Relaxed structures: P4/nmm BiOCl(001) on Pnma PbCl2(100)

5 cells of BiOCl(001) on 2 of PbCl2(100), with [2-10] along [010]; the film is strained by +4.0% and +3.9% in the plane and −5.7% along its normal. The learned potential PET-MAD placed the film on the substrate, for up to three pairs of terminations. DFT then relaxed up to 6 Å on each side of the interface, with the rest of the substrate held and the rest of the film rigid, and the same atoms of each slab alone.

The interface (30 Bi, 70 Cl, 30 O and 20 Pb atoms), relaxed in r2SCAN+rVV10:
150
Lattice="9.048 0 0 0 9.0545 0 0 0 53.76" pbc="T T F"
Cl 3.401 5.973 7.241
Cl 7.925 5.973 7.241
Cl 1.135 8.734 8.088
Cl 5.659 8.734 8.088
Pb 1.153 5.901 8.907
Pb 5.677 5.901 8.907
Pb 3.387 0.974 9.364
Pb 7.911 0.974 9.364
Cl 3.391 3.805 9.884
Cl 7.915 3.805 9.884
Cl 3.395 7.614 10.846
Cl 7.919 7.614 10.846
Cl 1.133 1.461 11.261
Cl 5.657 1.461 11.261
Cl 1.13 5.219 12.139
Cl 5.654 5.219 12.139
Pb 1.131 8.178 12.851
Pb 5.655 8.178 12.851
Pb 3.393 3.651 13.033
Pb 7.917 3.651 13.033
Cl 3.393 0.679 13.757
Cl 7.917 0.679 13.757
Cl 3.393 5.996 14.67
Cl 7.917 5.996 14.67
Cl 1.131 3.058 14.997
Cl 5.655 3.058 14.997
Cl 1.131 8.376 15.91
Cl 5.655 8.376 15.91
Pb 1.131 5.404 16.634
Pb 5.655 5.404 16.634
Pb 3.393 0.876 16.816
Pb 7.917 0.876 16.816
Cl 3.393 3.848 17.54
Cl 7.917 3.848 17.54
Cl 3.393 7.586 18.453
Cl 7.917 7.586 18.453
Cl 1.131 1.469 18.78
Cl 5.655 1.469 18.78
Cl 1.131 5.206 19.694
Cl 5.655 5.206 19.694
Pb 1.131 8.178 20.418
Pb 5.655 8.178 20.418
Pb 7.961 3.642 20.617
Pb 3.369 3.665 20.599
Cl 3.299 0.657 21.358
Cl 8.02 0.593 21.522
Cl 7.967 5.982 22.211
Cl 3.317 6.058 22.161
Cl 1.258 3.137 22.514
Cl 5.59 3.047 22.557
Cl 5.439 8.401 23.451
Pb 5.563 5.623 23.959
Pb 3.49 1.468 24.312
Pb 1.023 5.325 24.546
Pb 8.016 0.393 24.728
Cl 1.748 8.361 24.793
Cl 3.515 4.364 25.451
Cl 9.04 2.999 25.605
Cl 7.644 6.721 25.639
Cl 5.73 1.476 25.902
Cl 8.394 0.271 27.627
Cl 2.803 1.868 27.571
Cl 1.128 5.7 27.597
Cl 4.638 7.424 27.57
Cl 6.462 4.1 27.672
Bi 5.54 1.127 28.949
Bi 0.168 2.954 28.9
Bi 3.805 4.829 28.912
Bi 7.349 6.519 28.896
Bi 1.987 8.409 28.93
O 3.761 0.234 30.124
O 1.057 1.156 30.1
O 7.401 2.064 30.081
O 4.67 2.957 30.1
O 1.958 3.857 30.086
O 8.305 4.788 30.098
O 5.575 5.694 30.127
O 2.887 6.57 30.118
O 0.177 7.493 30.111
O 6.476 8.4 30.109
Bi 8.302 0.208 31.283
Bi 2.842 2.098 31.3
Bi 6.502 3.824 31.286
Bi 1.05 5.694 31.29
Bi 4.684 7.489 31.327
Cl 5.588 1.154 32.585
Cl 0.159 2.965 32.585
Cl 3.779 4.776 32.585
Cl 7.398 6.587 32.585
Cl 1.969 8.398 32.585
Cl 8.303 0.25 34.602
Cl 2.874 2.061 34.602
Cl 6.494 3.872 34.602
Cl 1.065 5.683 34.602
Cl 4.684 7.493 34.602
Bi 5.586 1.156 35.869
Bi 0.158 2.967 35.869
Bi 3.777 4.778 35.869
Bi 7.396 6.589 35.869
Bi 1.967 8.399 35.869
O 3.778 0.248 37.059
O 1.063 1.155 37.06
O 7.397 2.059 37.059
O 4.682 2.965 37.06
O 1.968 3.87 37.059
O 8.301 4.776 37.06
O 5.587 5.681 37.059
O 2.873 6.587 37.06
O 0.159 7.492 37.059
O 6.492 8.398 37.06
Bi 8.305 0.251 38.25
Bi 2.876 2.062 38.25
Bi 6.495 3.872 38.25
Bi 1.066 5.683 38.25
Bi 4.685 7.494 38.25
Cl 5.588 1.154 39.517
Cl 0.159 2.965 39.517
Cl 3.779 4.776 39.517
Cl 7.398 6.587 39.517
Cl 1.969 8.398 39.517
Cl 8.303 0.25 41.535
Cl 2.874 2.061 41.535
Cl 6.494 3.872 41.535
Cl 1.065 5.683 41.535
Cl 4.684 7.493 41.535
Bi 5.572 1.163 42.824
Bi 0.143 2.974 42.824
Bi 3.762 4.785 42.824
Bi 7.381 6.596 42.824
Bi 1.953 8.407 42.824
O 3.772 0.249 44.007
O 1.057 1.159 44.007
O 7.391 2.06 44.007
O 4.676 2.97 44.007
O 1.962 3.871 44.007
O 8.295 4.781 44.007
O 5.581 5.682 44.007
O 2.866 6.591 44.007
O 0.152 7.493 44.007
O 6.486 8.402 44.007
Bi 8.294 0.25 45.194
Bi 2.865 2.061 45.194
Bi 6.485 3.872 45.194
Bi 1.056 5.683 45.194
Bi 4.675 7.494 45.194
Cl 5.584 1.157 46.506
Cl 0.155 2.968 46.506
Cl 3.774 4.779 46.506
Cl 7.393 6.589 46.506
Cl 1.965 8.4 46.506

The strained slab of P4/nmm BiOCl(001) alone (30 Bi, 30 Cl and 30 O atoms), relaxed in r2SCAN+rVV10:
90
Lattice="9.048 0 0 0 9.0545 0 0 0 32" pbc="T T F"
Cl 8.371 0.208 6.543
Cl 2.959 2.03 6.544
Cl 6.57 3.825 6.546
Cl 1.14 5.645 6.545
Cl 4.765 7.459 6.545
Bi 5.451 1.205 7.87
Bi 0.021 3.011 7.875
Bi 3.643 4.817 7.873
Bi 7.262 6.641 7.872
Bi 1.837 8.435 7.875
O 3.752 0.26 9.062
O 1.034 1.15 9.063
O 7.372 2.071 9.065
O 4.65 2.965 9.066
O 1.943 3.882 9.065
O 8.271 4.774 9.063
O 5.561 5.693 9.062
O 2.841 6.585 9.065
O 0.132 7.503 9.064
O 6.461 8.397 9.065
Bi 8.219 0.281 10.247
Bi 2.788 2.086 10.248
Bi 6.409 3.904 10.247
Bi 0.978 5.708 10.248
Bi 4.602 7.521 10.247
Cl 5.598 1.141 11.536
Cl 0.17 2.952 11.536
Cl 3.789 4.763 11.536
Cl 7.408 6.574 11.536
Cl 1.979 8.385 11.536
Cl 8.314 0.237 13.553
Cl 2.885 2.048 13.553
Cl 6.504 3.859 13.553
Cl 1.075 5.67 13.553
Cl 4.694 7.481 13.553
Bi 5.597 1.143 14.82
Bi 0.168 2.954 14.82
Bi 3.787 4.765 14.82
Bi 7.406 6.576 14.82
Bi 1.977 8.387 14.82
O 3.788 0.235 16.01
O 1.073 1.142 16.011
O 7.407 2.046 16.01
O 4.693 2.953 16.011
O 1.978 3.857 16.01
O 8.312 4.764 16.011
O 5.598 5.668 16.01
O 2.883 6.574 16.011
O 0.169 7.479 16.01
O 6.502 8.385 16.011
Bi 8.315 0.238 17.201
Bi 2.886 2.049 17.201
Bi 6.505 3.86 17.201
Bi 1.077 5.671 17.201
Bi 4.696 7.481 17.201
Cl 5.598 1.141 18.468
Cl 0.17 2.952 18.468
Cl 3.789 4.763 18.468
Cl 7.408 6.574 18.468
Cl 1.979 8.385 18.468
Cl 8.314 0.237 20.486
Cl 2.885 2.048 20.486
Cl 6.504 3.859 20.486
Cl 1.075 5.67 20.486
Cl 4.694 7.481 20.486
Bi 5.582 1.151 21.774
Bi 0.153 2.962 21.774
Bi 3.773 4.773 21.774
Bi 7.392 6.584 21.774
Bi 1.963 8.395 21.774
O 3.782 0.237 22.957
O 1.067 1.146 22.958
O 7.401 2.048 22.957
O 4.686 2.957 22.958
O 1.972 3.859 22.957
O 8.306 4.768 22.958
O 5.591 5.669 22.957
O 2.877 6.579 22.958
O 0.163 7.48 22.957
O 6.496 8.39 22.958
Bi 8.305 0.237 24.145
Bi 2.876 2.048 24.145
Bi 6.495 3.859 24.145
Bi 1.066 5.67 24.145
Bi 4.685 7.481 24.145
Cl 5.594 1.144 25.457
Cl 0.165 2.955 25.457
Cl 3.784 4.766 25.457
Cl 7.404 6.577 25.457
Cl 1.975 8.388 25.457

The interface (30 Bi, 70 Cl, 30 O and 20 Pb atoms), relaxed in r2SCAN+rVV10:
150
Lattice="9.048 0 0 0 9.0545 0 0 0 56" pbc="T T F"
Cl 1.135 4.573 7.048
Cl 5.659 4.573 7.048
Pb 3.393 3.667 8.401
Pb 7.917 3.667 8.401
Cl 3.389 5.844 9.912
Cl 7.913 5.844 9.912
Cl 1.141 2.896 10.381
Cl 5.665 2.896 10.381
Cl 1.13 8.431 11.073
Cl 5.654 8.431 11.073
Pb 1.129 5.373 11.88
Pb 5.653 5.373 11.88
Pb 3.372 0.805 12.15
Pb 7.896 0.805 12.15
Cl 3.388 3.852 12.86
Cl 7.912 3.852 12.86
Cl 3.393 7.586 13.77
Cl 7.917 7.586 13.77
Cl 1.131 1.469 14.096
Cl 5.655 1.469 14.096
Cl 1.131 5.206 15.01
Cl 5.655 5.206 15.01
Pb 1.131 8.178 15.734
Pb 5.655 8.178 15.734
Pb 3.393 3.651 15.916
Pb 7.917 3.651 15.916
Cl 3.393 0.679 16.64
Cl 7.917 0.679 16.64
Cl 3.393 5.996 17.553
Cl 7.917 5.996 17.553
Cl 1.131 3.058 17.88
Cl 5.655 3.058 17.88
Cl 1.131 8.376 18.793
Cl 5.655 8.376 18.793
Pb 1.131 5.404 19.517
Pb 5.655 5.404 19.517
Pb 3.393 0.876 19.7
Pb 7.917 0.876 19.7
Cl 3.393 3.848 20.423
Cl 7.917 3.848 20.423
Cl 3.393 7.586 21.337
Cl 7.917 7.586 21.337
Cl 1.136 1.438 21.702
Cl 5.64 1.476 21.698
Cl 1.157 5.182 22.52
Cl 5.636 5.226 22.616
Pb 1.1 8.157 23.314
Pb 5.628 8.248 23.274
Pb 3.394 3.571 23.494
Pb 7.935 3.612 23.512
Cl 3.39 0.542 24.401
Cl 7.902 0.531 24.371
Cl 3.166 5.994 25.147
Cl 8.149 6.004 25.177
Cl 5.723 3.112 25.302
Cl 1.067 2.972 25.436
Pb 5.494 5.234 26.959
Pb 1.122 5.012 27.09
Cl 3.623 3.558 27.9
Cl 7.677 4.163 28.189
Cl 3.139 0.105 30.039
Cl 8.54 7.325 30.01
Cl 6.616 1.729 30.09
Cl 4.98 5.775 30.051
Cl 1.234 3.811 30.15
Bi 3.957 2.89 31.342
Bi 7.622 4.806 31.321
Bi 0.306 1.099 31.404
Bi 2.164 6.587 31.414
Bi 5.738 8.413 31.369
O 2.171 1.983 32.543
O 5.771 3.783 32.516
O 3.085 4.698 32.541
O 7.61 0.17 32.574
O 4.848 1.091 32.571
O 8.498 2.874 32.551
O 0.368 5.625 32.564
O 6.717 6.504 32.573
O 3.95 7.419 32.596
O 1.251 8.332 32.564
Bi 6.682 2.06 33.734
Bi 1.269 3.825 33.725
Bi 4.883 5.614 33.724
Bi 3.047 0.203 33.774
Bi 8.451 7.44 33.776
Cl 0.366 1.047 35.03
Cl 3.985 2.858 35.03
Cl 7.604 4.669 35.03
Cl 2.175 6.48 35.03
Cl 5.795 8.291 35.03
Cl 3.081 0.143 37.048
Cl 6.7 1.954 37.048
Cl 1.272 3.765 37.048
Cl 4.891 5.576 37.048
Cl 8.51 7.387 37.048
Bi 0.364 1.049 38.315
Bi 3.983 2.86 38.315
Bi 7.603 4.671 38.315
Bi 2.174 6.482 38.315
Bi 5.793 8.293 38.315
O 7.604 0.141 39.505
O 4.889 1.048 39.506
O 2.175 1.952 39.505
O 8.508 2.859 39.506
O 5.794 3.763 39.505
O 3.079 4.67 39.506
O 0.365 5.574 39.505
O 6.699 6.48 39.506
O 3.984 7.385 39.505
O 1.27 8.291 39.506
Bi 3.082 0.144 40.695
Bi 6.702 1.955 40.695
Bi 1.273 3.766 40.695
Bi 4.892 5.576 40.695
Bi 8.511 7.387 40.695
Cl 0.366 1.047 41.963
Cl 3.985 2.858 41.963
Cl 7.604 4.669 41.963
Cl 2.175 6.48 41.963
Cl 5.795 8.291 41.963
Cl 3.081 0.143 43.98
Cl 6.7 1.954 43.98
Cl 1.272 3.765 43.98
Cl 4.891 5.576 43.98
Cl 8.51 7.387 43.98
Bi 0.35 1.057 45.269
Bi 3.969 2.868 45.269
Bi 7.588 4.679 45.269
Bi 2.159 6.489 45.269
Bi 5.779 8.3 45.269
O 7.597 0.143 46.452
O 4.883 1.052 46.453
O 2.168 1.954 46.452
O 8.502 2.863 46.453
O 5.788 3.764 46.452
O 3.073 4.674 46.453
O 0.359 5.575 46.452
O 6.692 6.485 46.453
O 3.978 7.386 46.452
O 1.263 8.296 46.453
Bi 3.072 0.143 47.639
Bi 6.691 1.954 47.639
Bi 1.262 3.765 47.639
Bi 4.882 5.576 47.639
Bi 8.501 7.387 47.639
Cl 0.362 1.05 48.951
Cl 3.981 2.861 48.951
Cl 7.6 4.672 48.951
Cl 2.171 6.483 48.951
Cl 5.79 8.293 48.951
